Relaxed structures from a DFT study of the gas-phase ligand exchange Nb(CH3)3Cl2 + AlCl3 → Nb(CH3)2Cl3 + Al(CH3)Cl2

They can include metastable forms and fragments. Learned potentials proposed many of the starting structures.

A free molecule (3 C, 2 Cl, 9 H and 1 Nb atoms, singlet), relaxed in ωB97X-D3(BJ):
15
pbc="F F F"
Nb -0.003 -0.013 0.023
C 2.036 0.285 0.558
H 2.242 1.369 0.537
H 2.676 -0.202 -0.197
H 2.268 -0.116 1.555
C -1.452 1.477 0.484
H -1.542 2.235 -0.306
H -2.425 0.977 0.631
H -1.166 1.96 1.434
C -0.585 -1.765 -1.036
H -1.418 -1.503 -1.711
H 0.266 -2.102 -1.653
H -0.896 -2.575 -0.361
Cl 0.453 0.993 -2.02
Cl -0.454 -1.018 2.063

A free molecule (2 C, 3 Cl, 6 H and 1 Nb atoms, singlet), relaxed in ωB97X-D3(BJ):
12
pbc="F F F"
Nb -0.497 0.428 0.192
C 0.971 -0.21 1.598
H 1.644 -0.888 1.041
H 0.511 -0.765 2.427
H 1.554 0.641 1.976
C -0.404 -0.279 -1.815
H 0.478 -0.943 -1.858
H -1.301 -0.859 -2.073
H -0.262 0.551 -2.521
Cl 1.044 2.021 -0.461
Cl -1.594 -1.547 0.67
Cl -2.144 1.85 0.824
